Relaxed structures from a DFT study of the gas-phase ligand exchange PtCl2(CO)2 + AlH(CH3)2 → PtHCl(CO)2 + Al(CH3)2Cl

They can include metastable forms and fragments. Learned potentials proposed many of the starting structures.

The products' complex (1 Al, 4 C, 2 Cl, 7 H, 2 O and 1 Pt atoms, singlet), relaxed in ωB97X-D3(BJ):
17
pbc="F F F"
Pt -0.774 -0.106 2.096
C -1.832 -1.851 1.788
O -2.428 -2.786 1.6
C 0.025 -0.493 3.737
O 0.525 -0.696 4.734
Cl -1.649 0.757 0.097
Cl 0.558 -1.902 -0.207
Al 0.274 0.059 -1.143
C -0.436 -0.056 -2.952
H -0.76 0.929 -3.33
H 0.328 -0.437 -3.652
H -1.3 -0.738 -3.011
C 1.653 1.32 -0.583
H 2.574 1.175 -1.175
H 1.333 2.366 -0.73
H 1.928 1.199 0.477
H -0.018 1.26 2.254

The products' complex (1 Al, 4 C, 2 Cl, 7 H, 2 O and 1 Pt atoms, singlet), relaxed in ωB97X-D3(BJ):
17
pbc="F F F"
Pt -0.845 -0.792 -1.385
C -2.495 0.447 -1.162
O -3.418 1.064 -0.989
C 0.22 0.289 -2.518
O 0.876 0.869 -3.232
Cl -0.077 2.471 -0.179
Cl -1.943 -2.368 -0.153
Al 0.439 0.534 0.628
C -0.671 0.001 2.129
H -1.743 0.177 1.95
H -0.386 0.596 3.016
H -0.543 -1.065 2.374
C 2.272 -0.022 0.282
H 2.95 0.469 1.002
H 2.395 -1.11 0.405
H 2.626 0.252 -0.726
H 0.343 -1.811 -1.442
